Relaxed structures from a DFT study of Cu substituting for Si at the (211) twin boundary in C11b MoSi2

They can include metastable forms and reference structures, such as a clean host or a free molecule. Learned potentials proposed many of the starting structures, and made any amorphous part.

A periodic cell (CuMo54Si107), relaxed in r2SCAN with the first 27 atoms held:
162
Lattice="9.3072 3.9741 0 -2.8638 7.9482 0 0 0 25.7905" pbc="T T T"
Si 2.416 1.408 0
Mo 4.375 2.888 0
Si -0.39 4.099 0
Si 6.769 4.099 0
Si 4.564 5.382 0
Mo -0.637 6.862 0
Mo 6.523 6.862 0
Si 1.757 8.073 0
Si 6.712 9.357 0
Si 1.405 5.664 1.226
Si 8.564 5.664 1.226
Si 3.553 9.638 1.226
Mo 1.447 3.079 1.564
Mo 3.594 7.053 1.564
Mo 5.742 11.027 1.564
Si 3.587 4.451 1.991
Si -1.425 8.425 1.991
Si 5.735 8.425 1.991
Si 3.587 4.451 23.8
Si -1.425 8.425 23.8
Si 5.735 8.425 23.8
Mo 1.447 3.079 24.226
Mo 3.594 7.053 24.226
Mo 5.742 11.027 24.226
Si 1.405 5.664 24.564
Si 8.564 5.664 24.564
Si 3.553 9.638 24.564
Si -1.393 5.893 2.45
Si 5.766 5.893 2.449
Si 3.618 1.919 2.45
Mo 5.726 3.323 2.936
Mo 0.713 7.297 2.937
Mo 7.872 7.297 2.934
Si 0.699 4.717 3.429
Si 7.859 4.715 3.427
Si 2.845 8.688 3.434
Si 0.732 2.184 3.851
Si 2.878 6.158 3.851
Si 5.027 10.131 3.85
Mo 2.873 3.58 4.322
Mo -2.138 7.553 4.32
Mo 5.022 7.552 4.322
Si 5.015 4.993 4.831
Si 0.005 8.964 4.832
Si 7.165 8.965 4.832
Si 5.028 2.45 5.255
Si 0.019 6.422 5.264
Si 7.179 6.422 5.255
Mo 0.007 3.84 5.736
Mo 7.176 3.843 5.741
Mo 2.16 7.818 5.747
Si 0.013 1.264 6.22
Si 2.156 5.248 6.224
Si 4.306 9.211 6.215
Si 2.159 2.703 6.692
Si 4.302 6.677 6.691
Si 6.464 10.649 6.69
Mo 4.317 4.105 7.126
Mo -0.706 8.07 7.128
Mo 6.452 8.071 7.128
Si 6.455 5.494 7.641
Si 1.439 9.473 7.63
Si -0.695 5.486 7.665
Si -0.693 2.952 8.074
Si 6.464 2.953 8.066
Si 1.412 6.906 8.175
Mo 1.463 4.324 8.505
Mo 8.609 4.357 8.561
Mo 3.596 8.343 8.555
Si 1.431 1.794 9.057
Si 3.558 5.749 9.056
Si 5.736 9.737 9.051
Si 3.622 3.231 9.465
Si -1.291 7.181 9.481
Si 5.758 7.199 9.465
Mo -1.471 4.58 9.941
Mo 5.757 4.62 9.942
Mo 0.746 8.675 9.926
Si 7.855 6.022 10.437
Si 2.848 10.002 10.442
Cu 0.683 6.065 10.539
Si 7.899 3.488 10.9
Si 0.712 3.595 10.883
Si 2.804 7.45 10.856
Mo 0.718 0.889 11.334
Mo 4.995 8.829 11.332
Mo 2.921 4.834 11.366
Si -2.043 6.253 11.637
Si 5.05 6.254 11.646
Si 2.897 2.296 11.657
Si 1.833 6.531 12.822
Si -0.256 2.566 12.864
Si 4.698 3.834 12.899
Mo 7.088 5.051 12.905
Si -0.323 7.819 12.914
Si 6.841 7.812 12.859
Mo 2.066 9.034 12.917
Si 4.029 10.508 12.871
Mo -0.109 5.04 12.971
Si 2.897 2.289 14.123
Si -2.127 6.241 14.127
Si 5.041 6.25 14.113
Mo 0.698 0.892 14.462
Mo 2.84 4.871 14.468
Mo 4.996 8.835 14.453
Si 0.698 3.493 14.883
Si 7.865 3.492 14.875
Si 2.839 7.461 14.853
Si 0.676 6.023 15.338
Si 7.836 6.025 15.334
Si 2.824 9.995 15.329
Mo 5.729 4.622 15.842
Mo 0.716 8.6 15.848
Mo -1.434 4.623 15.865
Si 3.594 3.235 16.316
Si -1.415 7.204 16.318
Si 5.743 7.204 16.312
Si 1.417 1.787 16.739
Si 3.562 5.763 16.736
Si 5.713 9.733 16.738
Mo 1.423 4.364 17.236
Mo 8.582 4.364 17.229
Mo 3.572 8.339 17.226
Si -0.716 2.953 17.721
Si 6.443 2.954 17.717
Si 1.432 6.929 17.718
Si 6.431 5.496 18.145
Si 1.419 9.47 18.146
Si -0.729 5.496 18.151
Mo 4.289 4.101 18.65
Mo -0.724 8.074 18.653
Mo 6.434 8.072 18.654
Si 2.144 2.705 19.107
Si 4.292 6.679 19.105
Si 6.439 10.653 19.107
Si -0.006 1.264 19.574
Si 2.142 5.239 19.574
Si 4.289 9.212 19.571
Mo -0.002 3.843 20.044
Mo 7.157 3.843 20.042
Mo 2.146 7.818 20.042
Si 5.016 2.449 20.536
Si 0.005 6.424 20.537
Si 7.163 6.423 20.536
Si 5.003 4.99 20.96
Si -0.008 8.964 20.961
Si 7.151 8.964 20.961
Mo 2.863 3.579 21.463
Mo -2.149 7.553 21.463
Mo 5.01 7.553 21.463
Si 0.722 2.184 21.943
Si 2.87 6.158 21.943
Si 5.017 10.132 21.942
Si 0.691 4.713 22.366
Si 7.851 4.713 22.365
Si 2.839 8.688 22.365
Mo 5.718 3.321 22.847
Mo 0.707 7.295 22.848
Mo 7.866 7.295 22.848
Si 3.614 1.919 23.345
Si -1.398 5.894 23.345
Si 5.761 5.893 23.344

A slab (CuMo54Si107), relaxed in r2SCAN with the first 27 atoms held:
162
Lattice="9.3072 3.9741 0 -2.8638 7.9482 0 0 0 37.88" pbc="T T F"
Si 3.594 4.459 16.245
Si -1.418 8.433 16.245
Si 5.742 8.433 16.245
Mo 1.453 3.088 16.674
Mo 3.601 7.062 16.674
Mo 5.749 11.036 16.674
Si 1.408 5.668 17.004
Si 8.568 5.668 17.004
Si 3.556 9.642 17.004
Si 2.414 1.414 18.241
Mo 4.373 2.893 18.238
Si -0.395 4.103 18.222
Si 6.764 4.103 18.222
Si 4.562 5.388 18.241
Mo -0.639 6.867 18.238
Mo 6.521 6.867 18.238
Si 1.752 8.077 18.222
Si 6.71 9.362 18.241
Si 1.387 5.667 19.472
Si 8.547 5.667 19.472
Si 3.535 9.641 19.472
Mo 1.431 3.083 19.799
Mo 3.579 7.056 19.799
Mo 5.727 11.031 19.799
Si 3.576 4.454 20.228
Si -1.435 8.428 20.228
Si 5.724 8.428 20.228
Si 2.682 2.358 6.5
Si 4.83 6.333 6.5
Si 6.978 10.307 6.5
Mo 0.69 0.852 6.986
Mo 2.837 4.826 6.986
Mo 4.985 8.8 6.986
Si 0.677 3.493 7.382
Si 7.837 3.493 7.382
Si 2.825 7.467 7.382
Si 0.742 5.977 7.827
Si 7.902 5.977 7.827
Si 2.89 9.951 7.827
Mo -1.43 4.635 8.3
Mo 5.73 4.635 8.3
Mo 0.718 8.609 8.3
Si 3.606 3.22 8.678
Si -1.406 7.194 8.678
Si 5.753 7.194 8.678
Si 1.425 1.798 9.207
Si 3.573 5.772 9.207
Si 5.721 9.746 9.207
Mo 1.433 4.366 9.72
Mo 8.592 4.366 9.72
Mo 3.581 8.34 9.72
Si -0.712 2.965 10.15
Si 6.448 2.965 10.15
Si 1.436 6.939 10.15
Si -0.714 5.508 10.584
Si 6.445 5.508 10.584
Si 1.434 9.482 10.584
Mo 4.307 4.11 11.089
Mo -0.704 8.084 11.089
Mo 6.455 8.084 11.089
Si 2.161 2.71 11.556
Si 4.309 6.684 11.556
Si 6.457 10.659 11.556
Si 0.008 1.279 12.024
Si 2.155 5.253 12.024
Si 4.303 9.227 12.024
Mo 0.008 3.852 12.501
Mo 7.167 3.852 12.501
Mo 2.156 7.826 12.501
Si 5.029 2.456 12.981
Si 0.018 6.43 12.981
Si 7.177 6.43 12.981
Si 5.014 4.998 13.4
Si 0.003 8.972 13.4
Si 7.162 8.972 13.4
Mo 2.876 3.588 13.909
Mo -2.136 7.562 13.909
Mo 5.024 7.562 13.909
Si 0.733 2.193 14.389
Si 2.881 6.167 14.389
Si 5.029 10.141 14.389
Si 0.699 4.723 14.807
Si 7.859 4.723 14.807
Si 2.847 8.697 14.807
Mo 5.726 3.331 15.301
Mo 0.715 7.305 15.301
Mo 7.874 7.305 15.301
Si 3.62 1.927 15.789
Si -1.392 5.901 15.788
Si 5.768 5.901 15.788
Si 3.602 1.924 20.688
Si -1.409 5.897 20.686
Si 5.75 5.897 20.686
Mo 5.707 3.325 21.18
Mo 0.696 7.299 21.181
Mo 7.855 7.3 21.181
Si 0.68 4.717 21.667
Si 7.839 4.716 21.665
Si 2.828 8.691 21.666
Si 0.713 2.186 22.086
Si 2.86 6.16 22.086
Si 5.008 10.134 22.085
Mo 2.853 3.581 22.562
Mo -2.159 7.555 22.56
Mo 5.001 7.555 22.561
Si 4.991 4.994 23.072
Si -0.019 8.969 23.075
Si 7.14 8.97 23.072
Si 5.008 2.451 23.491
Si -0.003 6.427 23.492
Si 7.158 6.427 23.489
Mo -0.008 3.848 23.986
Mo 7.149 3.846 23.982
Mo 2.139 7.821 23.985
Si -0.011 1.27 24.457
Si 2.136 5.244 24.461
Si 4.283 9.217 24.457
Si 2.134 2.707 24.929
Si 4.283 6.679 24.928
Si 6.431 10.655 24.928
Mo 4.28 4.103 25.372
Mo -0.737 8.076 25.373
Mo 6.429 8.077 25.37
Si -0.725 5.507 25.865
Si 6.434 5.502 25.852
Si 1.416 9.475 25.866
Si -0.725 2.96 26.324
Si 6.433 2.956 26.324
Si 1.422 6.928 26.328
Mo 1.423 4.366 26.8
Mo 8.578 4.358 26.782
Mo 3.577 8.331 26.793
Si 1.413 1.78 27.301
Si 3.553 5.754 27.302
Si 5.716 9.737 27.296
Si 3.558 3.203 27.735
Si 5.713 7.189 27.727
Si -1.432 7.197 27.759
Mo 0.716 8.598 28.129
Mo -1.458 4.616 28.159
Mo 5.706 4.617 28.16
Si 0.668 6.045 28.727
Si 7.855 6.022 28.676
Si 2.822 9.992 28.674
Si 0.724 3.468 29.194
Si 7.872 3.467 29.189
Si 2.88 7.463 29.186
Mo 0.636 0.93 29.569
Mo 2.855 4.868 29.598
Mo 5.003 8.863 29.578
Si 2.867 2.183 30.059
Si -2.114 6.248 30.069
Si 5.012 6.231 30.055
Si 4.962 3.731 30.475
Si 7.086 7.694 30.473
Cu -0.179 7.716 30.654
Mo -0.074 5.039 30.926
Mo 7.095 5.078 30.906
Mo 2.127 9.072 30.922
Si 1.895 6.58 31.249
Si -0.17 2.592 31.352
Si 4.118 10.526 31.354

A slab (CuMo54Si107), relaxed in r2SCAN with the first 27 atoms held:
162
Lattice="9.3072 3.9741 0 -2.8638 7.9482 0 0 0 37.88" pbc="T T F"
Si 3.594 4.459 16.245
Si -1.418 8.433 16.245
Si 5.742 8.433 16.245
Mo 1.453 3.088 16.674
Mo 3.601 7.062 16.674
Mo 5.749 11.036 16.674
Si 1.408 5.668 17.004
Si 8.568 5.668 17.004
Si 3.556 9.642 17.004
Si 2.414 1.414 18.241
Mo 4.373 2.893 18.238
Si -0.395 4.103 18.222
Si 6.764 4.103 18.222
Si 4.562 5.388 18.241
Mo -0.639 6.867 18.238
Mo 6.521 6.867 18.238
Si 1.752 8.077 18.222
Si 6.71 9.362 18.241
Si 1.387 5.667 19.472
Si 8.547 5.667 19.472
Si 3.535 9.641 19.472
Mo 1.431 3.083 19.799
Mo 3.579 7.056 19.799
Mo 5.727 11.031 19.799
Si 3.576 4.454 20.228
Si -1.435 8.428 20.228
Si 5.724 8.428 20.228
Si 2.683 2.359 6.499
Si 4.831 6.333 6.499
Si 6.979 10.307 6.499
Mo 0.69 0.853 6.985
Mo 2.838 4.827 6.985
Mo 4.986 8.801 6.985
Si 0.678 3.493 7.381
Si 7.838 3.493 7.381
Si 2.826 7.467 7.381
Si 0.743 5.977 7.826
Si 7.902 5.977 7.826
Si 2.891 9.951 7.826
Mo -1.429 4.636 8.299
Mo 5.731 4.636 8.299
Mo 0.719 8.61 8.299
Si 3.606 3.22 8.677
Si -1.405 7.194 8.677
Si 5.754 7.194 8.677
Si 1.426 1.799 9.206
Si 3.574 5.773 9.206
Si 5.722 9.747 9.206
Mo 1.434 4.366 9.72
Mo 8.593 4.366 9.72
Mo 3.581 8.34 9.72
Si -0.711 2.966 10.149
Si 6.448 2.966 10.149
Si 1.437 6.94 10.149
Si -0.714 5.508 10.583
Si 6.446 5.508 10.583
Si 1.434 9.482 10.583
Mo 4.308 4.11 11.089
Mo -0.704 8.084 11.089
Mo 6.456 8.084 11.089
Si 2.162 2.711 11.556
Si 4.31 6.685 11.556
Si 6.457 10.659 11.556
Si 0.008 1.279 12.024
Si 2.156 5.253 12.024
Si 4.304 9.227 12.024
Mo 0.008 3.852 12.5
Mo 7.168 3.852 12.5
Mo 2.156 7.826 12.5
Si 5.03 2.457 12.981
Si 0.018 6.431 12.98
Si 7.178 6.431 12.98
Si 5.015 4.998 13.399
Si 0.003 8.972 13.399
Si 7.163 8.972 13.399
Mo 2.876 3.588 13.909
Mo -2.135 7.562 13.909
Mo 5.024 7.562 13.909
Si 0.733 2.193 14.389
Si 2.881 6.167 14.389
Si 5.029 10.141 14.389
Si 0.7 4.723 14.807
Si 7.859 4.723 14.807
Si 2.847 8.698 14.807
Mo 5.726 3.331 15.301
Mo 0.715 7.305 15.301
Mo 7.874 7.305 15.301
Si 3.62 1.927 15.789
Si -1.391 5.901 15.788
Si 5.768 5.901 15.788
Si 3.602 1.923 20.688
Si -1.409 5.897 20.687
Si 5.75 5.897 20.689
Mo 5.708 3.325 21.18
Mo 0.696 7.299 21.18
Mo 7.855 7.299 21.18
Si 0.68 4.716 21.668
Si 7.839 4.716 21.666
Si 2.828 8.69 21.667
Si 0.713 2.185 22.087
Si 2.861 6.159 22.086
Si 5.009 10.133 22.085
Mo 2.854 3.581 22.562
Mo -2.159 7.555 22.56
Mo 5.001 7.554 22.561
Si 4.99 4.992 23.078
Si -0.02 8.97 23.076
Si 7.14 8.968 23.073
Si 5.009 2.451 23.49
Si -0.001 6.426 23.491
Si 7.158 6.424 23.49
Mo -0.01 3.846 23.983
Mo 7.149 3.846 23.983
Mo 2.139 7.82 23.985
Si -0.01 1.269 24.461
Si 2.135 5.243 24.461
Si 4.285 9.218 24.458
Si 2.134 2.704 24.937
Si 4.282 6.678 24.926
Si 6.432 10.653 24.926
Mo 4.279 4.101 25.379
Mo -0.735 8.076 25.371
Mo 6.429 8.075 25.373
Si -0.724 5.501 25.855
Si 6.433 5.498 25.855
Si 1.422 9.478 25.856
Si -0.721 2.954 26.333
Si 6.43 2.955 26.328
Si 1.417 6.932 26.339
Mo 1.421 4.357 26.784
Mo 8.578 4.354 26.785
Mo 3.58 8.335 26.789
Si 1.421 1.78 27.326
Si 3.559 5.751 27.292
Si 5.716 9.731 27.29
Si -1.442 7.19 27.737
Si 5.708 7.185 27.734
Si 3.53 3.197 27.8
Mo 0.716 8.566 28.139
Mo -1.454 4.611 28.162
Mo 5.71 4.607 28.167
Si 0.684 6.026 28.689
Si 7.843 6.024 28.68
Si 2.813 9.988 28.664
Si 0.795 3.451 29.225
Si 7.877 3.47 29.191
Si 2.883 7.429 29.178
Mo 0.641 0.883 29.577
Mo 2.835 4.929 29.577
Mo 4.988 8.855 29.584
Si -2.146 6.229 30.045
Si 5.015 6.215 30.058
Cu 2.811 2.303 30.296
Si 4.884 3.659 30.453
Si 7.105 7.709 30.478
Si -0.038 7.816 30.469
Mo -0.065 5.09 30.915
Mo 7.088 5.086 30.908
Mo 2.216 9.021 30.922
Si -0.123 2.591 31.327
Si 4.143 10.559 31.347
Si 1.961 6.576 31.354

A slab (CuMo54Si107), relaxed in r2SCAN with the first 27 atoms held:
162
Lattice="9.3072 3.9741 0 -2.8638 7.9482 0 0 0 37.88" pbc="T T F"
Si 3.594 4.459 16.245
Si -1.418 8.433 16.245
Si 5.742 8.433 16.245
Mo 1.453 3.088 16.674
Mo 3.601 7.062 16.674
Mo 5.749 11.036 16.674
Si 1.408 5.668 17.004
Si 8.568 5.668 17.004
Si 3.556 9.642 17.004
Si 2.414 1.414 18.241
Mo 4.373 2.893 18.238
Si -0.395 4.103 18.222
Si 6.764 4.103 18.222
Si 4.562 5.388 18.241
Mo -0.639 6.867 18.238
Mo 6.521 6.867 18.238
Si 1.752 8.077 18.222
Si 6.71 9.362 18.241
Si 1.387 5.667 19.472
Si 8.547 5.667 19.472
Si 3.535 9.641 19.472
Mo 1.431 3.083 19.799
Mo 3.579 7.056 19.799
Mo 5.727 11.031 19.799
Si 3.576 4.454 20.228
Si -1.435 8.428 20.228
Si 5.724 8.428 20.228
Si 2.682 2.358 6.5
Si 4.83 6.332 6.5
Si 6.977 10.306 6.5
Mo 0.689 0.851 6.986
Mo 2.837 4.825 6.986
Mo 4.985 8.8 6.986
Si 0.677 3.492 7.382
Si 7.837 3.492 7.382
Si 2.825 7.466 7.382
Si 0.742 5.976 7.827
Si 7.901 5.976 7.827
Si 2.89 9.95 7.827
Mo -1.43 4.635 8.3
Mo 5.73 4.635 8.3
Mo 0.718 8.609 8.3
Si 3.605 3.219 8.678
Si -1.406 7.193 8.678
Si 5.753 7.193 8.678
Si 1.425 1.798 9.207
Si 3.573 5.772 9.207
Si 5.721 9.746 9.207
Mo 1.433 4.365 9.721
Mo 8.592 4.365 9.721
Mo 3.58 8.339 9.721
Si -0.712 2.965 10.15
Si 6.447 2.965 10.15
Si 1.436 6.939 10.15
Si -0.714 5.507 10.584
Si 6.445 5.507 10.584
Si 1.433 9.481 10.584
Mo 4.307 4.109 11.089
Mo -0.705 8.083 11.089
Mo 6.455 8.083 11.089
Si 2.161 2.71 11.557
Si 4.309 6.684 11.557
Si 6.457 10.658 11.557
Si 0.007 1.278 12.024
Si 2.155 5.253 12.024
Si 4.303 9.227 12.024
Mo 0.008 3.852 12.501
Mo 7.167 3.852 12.501
Mo 2.156 7.826 12.501
Si 5.029 2.456 12.981
Si 0.018 6.43 12.981
Si 7.177 6.43 12.981
Si 5.014 4.998 13.4
Si 0.003 8.972 13.4
Si 7.162 8.972 13.4
Mo 2.876 3.588 13.909
Mo -2.136 7.562 13.909
Mo 5.024 7.562 13.909
Si 0.733 2.192 14.389
Si 2.881 6.166 14.39
Si 5.029 10.14 14.389
Si 0.699 4.723 14.807
Si 7.859 4.723 14.807
Si 2.847 8.697 14.807
Mo 5.726 3.33 15.301
Mo 0.714 7.305 15.301
Mo 7.874 7.304 15.301
Si 3.62 1.927 15.788
Si -1.392 5.901 15.788
Si 5.768 5.901 15.788
Si 3.603 1.923 20.687
Si -1.409 5.898 20.686
Si 5.75 5.897 20.687
Mo 5.708 3.324 21.182
Mo 0.696 7.299 21.182
Mo 7.856 7.299 21.181
Si 0.68 4.716 21.666
Si 7.84 4.716 21.666
Si 2.828 8.69 21.667
Si 0.713 2.186 22.085
Si 2.861 6.159 22.086
Si 5.009 10.134 22.086
Mo 2.854 3.582 22.562
Mo -2.158 7.555 22.561
Mo 5.001 7.555 22.562
Si 4.993 4.994 23.072
Si -0.018 8.968 23.073
Si 7.14 8.968 23.072
Si 5.01 2.452 23.49
Si -0.001 6.426 23.49
Si 7.158 6.426 23.489
Mo -0.008 3.847 23.984
Mo 7.151 3.847 23.985
Mo 2.14 7.82 23.987
Si -0.011 1.27 24.459
Si 2.137 5.244 24.462
Si 4.284 9.216 24.462
Si 2.136 2.706 24.927
Si 4.283 6.679 24.928
Si 6.432 10.653 24.925
Mo 4.282 4.101 25.375
Mo -0.73 8.077 25.372
Mo 6.428 8.076 25.373
Si -0.724 5.503 25.855
Si 6.435 5.503 25.855
Si 1.424 9.473 25.856
Si -0.725 2.96 26.326
Si 6.433 2.956 26.325
Si 1.422 6.928 26.337
Mo 1.421 4.358 26.791
Mo 8.583 4.359 26.789
Mo 3.574 8.33 26.799
Si 1.413 1.784 27.298
Si 3.56 5.756 27.306
Si 5.709 9.732 27.297
Si 3.561 3.207 27.738
Si -1.442 7.19 27.731
Si 5.706 7.187 27.738
Mo -1.455 4.619 28.155
Mo 5.716 4.614 28.158
Mo 0.692 8.58 28.16
Si 0.696 6.024 28.707
Si 7.845 6.023 28.67
Si 2.832 9.987 28.677
Si 0.713 3.478 29.203
Si 7.884 3.474 29.195
Si 2.857 7.441 29.235
Mo 0.684 0.915 29.576
Mo 2.865 4.843 29.556
Mo 5.008 8.864 29.589
Si -2.143 6.255 30.036
Si 2.856 2.256 30.058
Si 5.006 6.221 30.075
Si 4.963 3.716 30.485
Si -0.038 7.717 30.521
Si 7.119 7.699 30.478
Mo -0.092 5.09 30.897
Mo 7.119 5.086 30.901
Mo 2.111 9.104 30.898
Si -0.159 2.617 31.376
Cu 2.048 6.495 31.412
Si 4.14 10.552 31.362
